Relaxed structures: Si0.0625Ge0.9375/Si0.21875Ge0.78125 on Si(001)

Each layer is strained to the substrate's lattice, and an alloy is one quasirandom cell.

A superlattice of the two layers (Ge81Si15), relaxed in r2SCAN:
96
Lattice="7.682 0 0 0 7.682 0 0 0 34.5102" pbc="T T T"
Ge 0.032 0.022 0.728
Ge 0.005 3.821 0.666
Ge 3.836 3.852 0.704
Ge 3.808 7.673 0.751
Ge 1.911 3.84 2.148
Ge 5.771 3.847 2.138
Si 1.914 0.002 2.168
Ge 5.767 7.677 2.158
Ge 1.919 1.898 3.585
Ge 5.762 1.925 3.596
Ge 1.909 5.784 3.584
Ge 5.772 5.757 3.608
Ge 0.002 1.919 5.047
Ge 3.839 1.92 5.044
Ge 3.836 5.762 5.041
Ge 0.005 5.763 5.067
Ge 0 0.009 6.513
Ge 3.841 -0.001 6.499
Ge 0.004 3.832 6.51
Ge 3.838 3.841 6.497
Ge 1.925 0.006 7.96
Ge 5.757 0.006 7.96
Ge 1.925 3.834 7.96
Ge 5.757 3.835 7.96
Ge 1.949 1.921 9.427
Ge 5.734 1.917 9.432
Ge 1.92 5.76 9.401
Ge 5.762 5.764 9.406
Ge 0.004 1.92 10.859
Si 3.838 1.917 10.853
Ge 0.003 5.762 10.859
Ge 3.839 5.763 10.854
Ge 0.027 0 12.318
Ge 3.816 0.028 12.286
Ge 3.842 3.811 12.274
Ge 7.681 3.84 12.314
Si 1.931 0.004 13.724
Ge 5.754 0.006 13.729
Ge 1.935 3.837 13.749
Ge 5.747 3.834 13.755
Ge 1.928 1.879 15.165
Ge 5.755 1.907 15.205
Ge 1.938 5.802 15.159
Ge 5.744 5.774 15.185
Ge 0.014 1.903 16.627
Ge 0.006 5.778 16.603
Ge 3.828 1.876 16.656
Ge 3.835 5.805 16.657
Ge 0.012 3.849 18.041
Si 3.835 0.002 18.112
Ge 3.83 3.838 18.057
Ge 0.006 7.672 18.099
Si 5.742 0.003 19.468
Ge 5.767 3.838 19.487
Ge 1.916 3.865 19.515
Si 1.94 7.659 19.494
Ge 1.895 1.889 20.912
Ge 5.788 1.885 20.915
Si 1.925 5.792 20.896
Ge 5.755 5.798 20.897
Si 0.004 1.904 22.339
Ge 3.838 1.91 22.341
Ge 0.029 5.779 22.316
Ge 3.811 5.775 22.333
Ge 0.003 3.819 23.74
Ge 0.03 0.024 23.777
Ge 3.81 0.004 23.808
Ge 3.838 3.84 23.773
Si 1.911 0.01 25.214
Ge 5.769 0.005 25.211
Ge 1.915 3.833 25.22
Ge 5.767 3.835 25.216
Ge 1.92 5.797 26.628
Ge 1.896 1.886 26.658
Ge 5.785 1.913 26.684
Ge 5.761 5.768 26.654
Si 0.01 1.906 28.089
Ge 3.831 1.882 28.112
Ge 0.005 5.773 28.085
Ge 3.835 5.801 28.108
Ge 0.004 0.024 29.536
Ge 0.01 3.814 29.486
Ge 3.832 3.84 29.517
Si 3.836 0.002 29.562
Si 5.744 0.01 30.915
Ge 5.771 3.832 30.942
Si 1.937 7.667 30.937
Ge 1.912 3.857 30.967
Si 1.918 5.795 32.333
Ge 5.763 5.801 32.338
Ge 1.898 1.884 32.369
Ge 5.785 1.881 32.374
Si 0.005 1.898 33.793
Ge 3.838 1.906 33.802
Ge 0.031 5.785 33.764
Ge 3.809 5.778 33.763
